Relaxed structures from a DFT study of a Si vacancy near the interface of SiO2 on the polar faces of 4H-SiC

They can include metastable forms and reference structures, such as a clean host or a free molecule. Learned potentials proposed many of the starting structures, and made any amorphous part.

A periodic cell (C182H16O126Si239, charge -1, net moment 1 μB), relaxed in HSE06:
563
Lattice="10.6704 11.089 0 -11.524 11.089 0 -0.8096 0.6209 25.9901" pbc="T T T"
C 4.06 4.626 0.524
C 3.627 15.716 0.518
C 3.166 7.616 0.643
C 2.735 18.704 0.644
C 0.969 5.291 0.736
C -4.947 6.853 0.715
C 6.154 6.854 0.725
C -2.828 9.023 0.709
C 8.268 9.021 0.722
C -3.563 12.128 0.749
C 7.534 12.127 0.749
C -6.589 12.714 0.665
C 4.504 12.716 0.663
C 0.537 16.382 0.748
C 1.885 2.37 0.777
C -1.084 3.042 0.805
C -1.915 6.058 0.814
C 0.181 8.281 0.815
C -5.796 9.807 0.789
C 5.304 9.809 0.797
C -8.784 10.549 0.776
C 2.315 10.554 0.776
C -0.677 11.197 0.785
C 10.421 11.191 0.785
C 1.453 13.465 0.785
C -1.514 14.135 0.816
C -4.492 14.971 0.806
C 6.602 14.97 0.792
C -2.344 17.148 0.834
C -0.251 19.365 0.829
Si 2.75 5.843 1.188
Si 2.318 16.932 1.194
Si -6.228 8.076 1.346
Si -4.068 10.317 1.281
Si 7.032 10.317 1.294
Si -7.898 13.976 1.251
Si 3.195 13.98 1.252
Si -5.787 16.21 1.322
Si 5.304 16.209 1.308
Si 0.606 3.569 1.401
Si -2.363 4.31 1.402
Si -0.228 6.575 1.446
Si -3.247 7.312 1.356
Si 4.874 8.078 1.351
Si 1.892 8.811 1.359
Si -1.119 9.491 1.387
Si -7.067 11.032 1.375
Si 4.033 11.035 1.378
Si -10.068 11.739 1.4
Si 1.029 11.744 1.399
Si -4.927 13.257 1.376
Si 6.167 13.256 1.368
Si 0.173 14.664 1.419
Si -2.79 15.402 1.427
Si -3.673 18.4 1.38
Si 1.461 19.896 1.365
Si -1.547 20.577 1.401
Si -1.897 12.449 1.523
Si 9.203 12.444 1.517
Si -0.659 17.661 1.472
C 2.749 5.833 3.134
C 2.317 16.921 3.137
C -3.226 7.307 3.235
C -6.227 8.06 3.224
C 4.875 8.063 3.229
C 1.903 8.796 3.242
C -4.069 10.299 3.192
C 7.032 10.302 3.207
C -7.069 11.022 3.248
C 6.164 13.229 3.25
C -7.906 13.976 3.172
C 3.189 13.978 3.174
C -5.794 16.192 3.221
C 5.295 16.19 3.204
C 1.47 19.881 3.246
C 0.617 3.598 3.274
C -2.365 4.346 3.271
C -0.224 6.56 3.296
C -1.101 9.508 3.263
C 4.034 11.026 3.253
C -10.06 11.745 3.275
C 1.039 11.747 3.273
C 9.172 12.466 3.347
C -4.93 13.23 3.258
C 0.182 14.693 3.293
C -2.791 15.436 3.294
C -0.656 17.645 3.32
C -3.651 18.394 3.261
C -1.53 20.598 3.277
C -1.929 12.469 3.354
Si 2.339 4.116 3.83
Si 4.447 6.333 3.836
Si -4.513 8.557 3.837
Si 1.909 15.207 3.838
Si 4.011 17.418 3.835
Si 0.207 1.884 3.933
Si -0.656 4.833 3.898
Si -3.665 5.583 3.859
Si 1.495 7.062 3.858
Si -1.521 7.791 3.889
Si 6.591 8.56 3.856
Si -7.501 9.292 3.876
Si 3.606 9.297 3.877
Si 0.615 10.016 3.886
Si -2.378 10.736 3.9
Si 8.724 10.738 3.918
Si -5.359 11.502 3.864
Si 5.743 11.506 3.876
Si -8.344 12.255 3.865
Si 2.756 12.259 3.867
Si -0.22 12.975 3.936
Si -3.228 13.721 3.932
Si 7.868 13.711 3.901
Si -6.218 14.466 3.856
Si 4.878 14.466 3.853
Si -1.094 15.926 3.949
Si -4.08 16.669 3.901
Si 1.061 18.148 3.881
Si -1.943 18.881 3.924
Si 0.186 21.101 3.899
C 2.339 4.116 5.736
C -3.661 5.582 5.746
C 4.449 6.336 5.733
C 1.49 7.063 5.749
C -4.517 8.545 5.731
C 6.589 8.555 5.746
C -5.364 11.48 5.745
C -6.219 14.458 5.748
C 4.883 14.458 5.749
C 1.914 15.203 5.74
C 4.017 17.417 5.733
C 0.197 1.887 5.803
C -0.658 4.837 5.773
C -1.518 7.789 5.767
C -7.502 9.286 5.763
C 3.606 9.293 5.768
C 0.618 10.016 5.775
C -2.382 10.729 5.77
C 8.722 10.744 5.794
C 5.744 11.494 5.765
C -8.346 12.249 5.762
C 2.758 12.251 5.764
C -0.228 12.972 5.801
C -3.23 13.722 5.814
C 7.867 13.71 5.778
C -1.099 15.927 5.828
C -4.075 16.667 5.799
C 1.053 18.147 5.76
C -1.94 18.887 5.794
C 0.188 21.106 5.788
Si 0.637 3.618 6.383
Si -2.374 4.35 6.375
Si 2.76 5.835 6.385
Si -0.219 6.565 6.369
Si -3.24 7.312 6.358
Si -6.224 8.05 6.371
Si 4.889 8.056 6.383
Si 1.907 8.787 6.391
Si -1.091 9.512 6.391
Si -4.091 10.255 6.385
Si 7.017 10.262 6.414
Si -7.072 11.004 6.388
Si 4.038 11.016 6.397
Si -10.048 11.742 6.411
Si 1.055 11.746 6.402
Si -1.95 12.457 6.375
Si 9.149 12.472 6.395
Si -4.951 13.199 6.367
Si 6.156 13.216 6.384
Si -7.918 13.969 6.386
Si 3.182 13.973 6.391
Si 0.21 14.711 6.392
Si -5.8 16.192 6.366
Si 5.295 16.19 6.364
Si 2.319 16.925 6.401
Si -3.643 18.4 6.403
Si 1.466 19.864 6.41
Si -1.518 20.603 6.424
Si -2.792 15.457 6.524
Si -0.667 17.656 6.474
C -0.213 6.566 8.243
C -3.241 7.318 8.231
C -1.935 12.386 8.229
C -5.005 13.136 8.231
C -5.817 16.181 8.237
C 5.299 16.191 8.244
C -3.771 18.525 8.226
C 0.64 3.621 8.259
C -2.368 4.35 8.251
C 2.751 5.834 8.28
C -6.222 8.048 8.263
C 4.879 8.051 8.276
C 1.905 8.787 8.279
C -1.083 9.496 8.27
C -4.094 10.25 8.27
C 7.018 10.283 8.305
C -7.086 10.992 8.278
C 4.04 11.011 8.291
C 1.061 11.743 8.286
C -10.051 11.753 8.297
C 9.15 12.476 8.265
C 6.155 13.212 8.265
C -7.926 13.963 8.279
C 3.191 13.964 8.286
C 0.222 14.697 8.254
C 2.329 16.908 8.293
C -0.595 17.688 8.279
C 1.469 19.885 8.297
C -1.511 20.622 8.302
C -2.852 15.242 8.399
Si -1.059 3.1 8.849
Si -1.937 6.107 8.819
Si -1.45 14.077 8.798
Si -4.622 14.85 8.785
Si 6.563 14.943 8.835
Si 1.049 5.337 8.908
Si -4.941 6.823 8.882
Si 3.187 7.558 8.917
Si 0.2 8.281 8.894
Si -2.804 9.029 8.888
Si -5.803 9.767 8.908
Si 5.317 9.773 8.927
Si -8.781 10.503 8.914
Si 2.338 10.513 8.912
Si -0.649 11.217 8.883
Si -3.66 11.975 8.877
Si 7.448 12.004 8.921
Si -6.681 12.701 8.919
Si 4.457 12.734 8.94
Si -9.624 13.481 8.922
Si 1.486 13.483 8.916
Si -7.503 15.685 8.911
Si 3.601 15.693 8.917
Si 0.569 16.456 8.913
Si -5.351 17.896 8.905
Si 2.741 18.641 8.913
Si -0.257 19.334 8.912
Si -3.21 20.119 8.927
Si -1.093 22.343 8.914
Si -2.792 15.467 10.345
C -4.573 14.924 10.632
C -1.045 3.096 10.709
C -1.935 6.125 10.666
C -1.462 14.164 10.658
C 6.559 14.938 10.685
C 1.05 5.345 10.816
C -4.932 6.833 10.778
C -7.907 7.569 10.822
C 3.193 7.57 10.822
C 0.195 8.294 10.783
C -2.803 9.047 10.78
C -5.793 9.785 10.812
C 5.313 9.785 10.832
C -8.78 10.52 10.804
C 2.333 10.524 10.799
C -11.767 11.272 10.807
C -0.657 11.262 10.766
C -3.649 12.009 10.777
C 7.456 12.007 10.831
C -6.664 12.731 10.838
C -9.621 13.501 10.827
C 1.484 13.499 10.818
C -7.493 15.698 10.813
C 3.614 15.7 10.824
C 0.626 16.431 10.835
C -5.361 17.918 10.798
C -0.255 19.363 10.815
C -3.217 20.103 10.822
C 4.455 12.742 10.868
Si -2.364 4.359 11.087
C -2.427 16.941 11.277
Si -5.326 5.097 11.382
Si 2.764 5.847 11.445
Si -0.258 6.565 11.389
Si -3.217 7.305 11.375
Si -9.211 8.794 11.419
Si 1.897 8.803 11.412
Si -1.083 9.547 11.373
Si -4.08 10.288 11.406
Si 7.026 10.271 11.45
Si -10.054 11.767 11.407
Si 1.047 11.769 11.388
Si -1.929 12.515 11.37
Si -4.932 13.257 11.367
Si 6.181 13.255 11.448
Si 0.168 14.714 11.425
Si -5.751 16.177 11.359
Si -1.507 20.625 11.411
Si -1.507 1.429 11.454
Si 0.603 3.626 11.453
Si -6.2 8.065 11.454
Si 4.902 8.066 11.467
Si -7.083 10.999 11.466
Si 4.025 11.003 11.479
Si -7.925 13.992 11.484
Si 3.172 13.997 11.492
Si 2.335 16.936 11.451
Si -0.675 17.63 11.46
Si -3.66 18.372 11.459
C -2.664 15.938 12.517
C -2.353 4.359 12.81
C -1.086 9.593 13.239
C 1.044 11.79 13.246
C -5.697 16.206 13.233
C -5.273 5.102 13.262
C 2.788 5.877 13.349
C -0.285 6.553 13.29
C -3.193 7.292 13.272
C -9.192 8.838 13.295
C 1.872 8.815 13.286
C -4.071 10.315 13.294
C 7.016 10.32 13.341
C -10.037 11.793 13.265
C -1.938 12.608 13.321
C -4.874 13.332 13.275
C -1.5 20.682 13.283
C -1.51 1.479 13.43
C 0.57 3.646 13.406
C -6.166 8.081 13.399
C 4.914 8.086 13.413
C -7.053 11.02 13.392
C 4.014 11.003 13.403
C 6.194 13.292 13.378
C 0.138 14.75 13.378
C 2.373 16.976 13.36
C -0.644 17.704 13.373
C -3.651 18.458 13.353
C -7.924 14.034 13.45
C 3.153 14.033 13.456
Si -3.134 14.101 13.543
Si -3.885 16.63 13.713
Si -0.9 4.814 13.838
Si -3.455 5.459 13.782
Si -1.5 7.846 13.826
Si -1.288 15.981 13.761
Si -2.739 2.904 13.868
Si -6.53 6.322 13.914
Si 4.561 6.323 13.901
Si 1.422 7.089 13.886
Si -4.424 8.561 13.939
Si -10.465 10.074 13.885
Si 0.611 10.071 13.864
Si -2.372 10.833 13.878
Si 8.732 10.809 13.935
Si -5.321 11.579 13.917
Si 2.726 12.262 13.95
Si -0.209 13.003 13.947
Si -6.147 14.542 13.916
Si 4.921 14.527 13.95
Si 1.047 18.218 13.93
Si -1.919 18.953 13.884
Si 0.231 1.895 13.99
Si 2.256 4.216 14.03
Si 6.644 8.592 14.005
Si 3.546 9.239 14.028
Si -7.517 9.255 14.027
Si 5.737 11.553 13.964
Si -8.349 12.264 13.954
Si 1.818 15.317 14.027
C -2.813 15.469 14.858
C -2.374 4.43 15.125
H 1.266 7.153 15.334
H 0.94 18.308 15.378
O -6.293 6.184 15.545
O 4.806 6.172 15.528
O -1.549 7.994 15.454
O -10.412 10.237 15.531
O 0.657 10.234 15.51
O -2.354 10.575 15.514
O -5.424 11.634 15.535
O -5.964 14.737 15.55
O -2.001 19.085 15.514
O 1.998 4.505 15.648
O -4.091 8.618 15.569
O 6.965 8.646 15.64
O -7.745 8.976 15.649
O 3.317 8.968 15.647
O 8.736 10.567 15.57
O 5.626 11.572 15.583
O -8.561 12.142 15.586
O 2.501 12.149 15.58
O -0.034 12.761 15.613
O 5.09 14.737 15.581
O 1.555 15.605 15.648
O 0.435 1.68 15.652
H -2.884 15.298 15.927
Si -2.594 9.065 16.092
Si -3.049 20.154 16.149
H -2.392 4.472 16.21
Si -9.984 11.657 16.213
Si 1.076 11.658 16.192
Si -6.319 16.01 16.484
Si 4.76 16.02 16.506
H -0.703 1.783 17.079
Si 2.42 5.154 17.077
O 2.464 6.768 17.082
Si -8.013 8.274 17.102
Si 3.075 8.273 17.104
Si -5.297 11.895 17.109
Si 5.785 11.879 17.144
H -1.148 12.866 17.054
Si 1.977 16.245 17.084
O 2.041 17.859 17.106
O -4.073 12.917 17.33
O 7.02 12.899 17.329
O -7.626 15.661 17.368
O 3.453 15.669 17.388
O -4.829 5.296 17.644
O -5.24 16.38 17.622
O -2.324 8.999 17.661
O -6.634 12.592 17.719
O 4.455 12.599 17.74
O -2.774 20.103 17.716
O -6.561 8.225 17.793
O 4.53 8.227 17.791
O -5.035 10.45 17.806
O -9.869 11.516 17.817
O 1.201 11.513 17.795
O -1.08 1.579 17.944
O 6.054 10.452 17.872
O -1.505 12.668 17.929
O -9.02 9.117 18.05
O 2.071 9.117 18.055
O 1.531 4.622 18.32
O 1.083 15.703 18.319
Si -2.907 13.287 18.379
Si 8.181 13.276 18.384
O -2.382 3.81 18.509
O -2.789 14.911 18.485
Si -5.506 9.119 18.605
Si 5.573 9.106 18.636
O -2.143 6.516 18.684
O -2.569 17.617 18.709
Si -2.693 8.03 18.896
Si -9.613 10.339 18.93
Si 1.475 10.351 18.919
Si -3.136 19.121 18.94
O -4.301 8.12 18.995
O -4.748 19.196 19.038
Si -6.969 13.34 19.121
Si 4.123 13.345 19.142
Si -5.221 5.074 19.238
Si -5.641 16.156 19.215
O -8.53 13.723 19.268
O 2.56 13.723 19.281
O -6.041 14.607 19.397
O 5.046 14.615 19.426
Si -2.4 5.113 19.47
Si -2.823 16.2 19.467
Si 1.893 3.742 19.644
Si 1.455 14.831 19.646
H -6.267 5.98 19.704
O 0.079 10.05 19.663
H -6.691 17.059 19.675
O -0.343 21.127 19.671
O -3.331 12.593 19.779
O 7.755 12.577 19.781
O -6.192 9.611 19.967
O 4.862 9.583 19.991
O -3.875 5.274 20.115
O -8.566 10.677 20.14
O 2.518 10.7 20.131
O -4.303 16.349 20.104
O 0.531 3.046 20.174
O -2.043 8.626 20.234
O 0.098 14.128 20.18
O -6.557 12.288 20.265
O 4.54 12.285 20.278
O -2.481 19.719 20.275
O -1.31 4.889 20.635
O -1.745 15.966 20.641
Si -7.021 10.8 20.65
Si 4.061 10.8 20.661
Si -1.003 9.71 20.812
Si -1.426 20.803 20.826
O 2.445 4.679 20.875
O 2.004 15.776 20.871
Si -0.512 3.632 21.279
O -1.848 10.998 21.307
O 9.264 11.011 21.315
Si -2.842 12.28 21.279
Si 8.254 12.281 21.282
Si -0.942 14.714 21.287
O -1.552 2.495 21.728
O -1.973 13.572 21.741
O 1.064 6.714 21.767
O 0.621 17.805 21.772
O -0.252 9.015 22.069
O -0.674 20.114 22.085
Si 1.665 5.263 22.178
O -6.571 10.712 22.203
O 4.519 10.715 22.213
O -4.169 12.05 22.201
O 6.931 12.047 22.209
Si 1.228 16.355 22.178
O 0.418 4.238 22.478
O -0.013 15.326 22.484
Si 0.193 7.641 22.768
Si -0.242 18.733 22.779
Si -5.465 11.545 23.062
Si 5.632 11.543 23.069
O -1.119 6.786 23.224
O -1.557 17.884 23.239
O 2.54 5.504 23.517
O 2.109 16.596 23.512
O -6.293 12.665 23.849
O 4.807 12.667 23.855
O -2.257 4.451 24.13
O 1.141 7.926 24.053
O -2.689 15.548 24.138
O 0.711 19.011 24.061
O -7.421 14.783 24.245
O 3.673 14.785 24.241
O -1.343 2.019 24.338
O -6.026 5.988 24.329
O -7.17 8.176 24.29
O -4.43 8.245 24.305
O 3.931 8.175 24.296
O 6.172 10.648 24.287
O -4.925 10.651 24.281
O -1.768 13.12 24.346
O -6.448 17.076 24.337
O -4.856 19.333 24.312
O -8.718 10.11 24.355
O 2.38 10.112 24.357
O -2.386 10.377 24.36
O -11.099 11.244 24.357
O -0.002 11.249 24.358
O -8.892 12.659 24.389
O 2.205 12.661 24.385
O -2.814 21.456 24.367
Si -1.501 5.869 24.494
Si -1.936 16.966 24.509
Si -7.846 16.26 24.629
Si 3.246 16.261 24.624
Si -5.786 7.509 24.842
Si -8.663 8.557 24.789
Si 2.437 8.558 24.787
Si -3.786 9.673 24.847
Si -7.443 13.288 24.772
Si 3.652 13.29 24.771
Si 5.315 7.507 24.852
Si 7.31 9.669 24.858
Si -9.6 11.314 24.928
Si 1.498 11.317 24.928
Si -1.467 11.628 24.915
Si 9.631 11.619 24.916
Si -2.297 3.112 25.074
Si -2.726 14.21 25.083
O -0.095 5.661 25.313
O -0.53 16.756 25.326
O -2.542 6.754 25.371
O -4.075 13.23 25.366
O 7.024 13.223 25.363
O -2.98 17.842 25.391
H 0.994 2.997 25.673
H -0.645 8.856 25.711
H -6.638 10.437 25.687
H 4.467 10.441 25.694
H 0.555 14.101 25.681
H -5.267 15.583 25.702
H 5.821 15.576 25.688
H -1.084 19.933 25.726
